Relaxed crystal structures

NaBi3O4Br2 (Amm2), relaxed in r2SCANh:
{"group": "Amm2", "cell": {"a": 5.544, "b": 5.553, "c": 12.678}, "sites": [["Na", "2a", 0, 0, 0.997], ["Bi", "2a", 0, 0, 0.3146], ["Bi", "2b", 0.5, 0, 0.4902], ["Bi", "2b", 0.5, 0, 0.8154], ["O", "8f", 0.2584, 0.2409, 0.3994], ["Br", "2a", 0, 0, 0.6546], ["Br", "2b", 0.5, 0, 0.1455]]}

LuBi2O4Br (P4/mmm), relaxed in r2SCANh:
{"group": "P4/mmm", "cell": {"a": 3.839, "c": 9.225}, "sites": [["Lu", "1a", 0, 0, 0], ["Bi", "2h", 0.5, 0.5, 0.2659], ["O", "4i", 0, 0.5, 0.1458], ["Br", "1b", 0, 0, 0.5]]}

Lu2BiO4Br (P4mm), relaxed in r2SCANh:
{"group": "P4mm", "cell": {"a": 3.809, "c": 9.211}, "sites": [["Lu", "1a", 0, 0, 0], ["Lu", "1b", 0.5, 0.5, 0.7597], ["Bi", "1b", 0.5, 0.5, 0.2745], ["O", "2c", 0.5, 0, 0.159], ["O", "2c", 0.5, 0, 0.8654], ["Br", "1a", 0, 0, 0.5536]]}

BiHfO3Br (P4/nmm), relaxed in r2SCANh:
{"group": "P4/nmm", "origin": 2, "cell": {"a": 3.686, "c": 14.237}, "sites": [["Bi", "2c", 0.25, 0.25, 0.2678], ["Hf", "2c", 0.25, 0.25, 0.9125], ["O", "2a", 0.75, 0.25, 0], ["O", "4f", 0.75, 0.25, 0.1746], ["Br", "2c", 0.25, 0.25, 0.6114]]}

Lu2Bi2O5Br2 (P-4m2), relaxed in r2SCANh:
{"group": "P-4m2", "cell": {"a": 3.81, "c": 14.07}, "sites": [["Lu", "2g", 0, 0.5, 0.1042], ["Bi", "2g", 0, 0.5, 0.7258], ["Br", "2g", 0, 0.5, 0.3918], ["O", "1a", 0, 0, 0], ["O", "2e", 0, 0, 0.1916], ["O", "2f", 0.5, 0.5, 0.1721]]}

BiOBr (P4/nmm), relaxed in r2SCANh:
{"group": "P4/nmm", "origin": 2, "cell": {"a": 3.914, "c": 8.533}, "sites": [["Bi", "2c", 0.25, 0.25, 0.1454], ["O", "2a", 0.75, 0.25, 0], ["Br", "2c", 0.25, 0.25, 0.6695]]}

BiHfO3Br (C2/m), relaxed in r2SCANh:
{"group": "C2/m", "cell": {"a": 10.366, "b": 4.002, "c": 11.178, "beta": 109.16}, "sites": [["Hf", "4i", 0.88, 0, 0.0676], ["Bi", "4i", 0.2639, 0, 0.285], ["O", "4i", 0.0865, 0, 0.115], ["O", "4i", 0.8238, 0, 0.224], ["O", "4i", 0.3302, 0, 0.0593], ["Br", "4i", 0.5961, 0, 0.3836]]}

Bi2TaO5Br (C2/m), relaxed in r2SCANh:
{"group": "C2/m", "cell": {"a": 9.737, "b": 3.959, "c": 9.657, "beta": 102.88}, "sites": [["Ta", "2a", 0, 0, 0], ["Bi", "4i", 0.7386, 0, 0.2551], ["O", "2b", 0, 0.5, 0], ["O", "4i", 0.88, 0, 0.135], ["O", "4i", 0.1673, 0, 0.1646], ["Br", "2c", 0, 0, 0.5]]}

Lu2BiO4Br (Amm2), relaxed in r2SCANh:
{"group": "Amm2", "cell": {"a": 3.786, "b": 3.904, "c": 18.686}, "sites": [["Lu", "2a", 0, 0, 0], ["Lu", "2b", 0.5, 0, 0.3831], ["Bi", "2a", 0, 0, 0.7494], ["O", "2a", 0, 0, 0.3065], ["O", "2a", 0, 0, 0.455], ["O", "2b", 0.5, 0, 0.806], ["O", "2b", 0.5, 0, 0.946], ["Br", "2b", 0.5, 0, 0.1207]]}

Bi2HfO4Br2 (I4/mmm), relaxed in r2SCANh:
{"group": "I4/mmm", "cell": {"a": 3.742, "c": 23.132}, "sites": [["Bi", "4e", 0, 0, 0.3902], ["Hf", "2a", 0, 0, 0], ["O", "8g", 0, 0.5, 0.0533], ["Br", "4e", 0, 0, 0.1826]]}
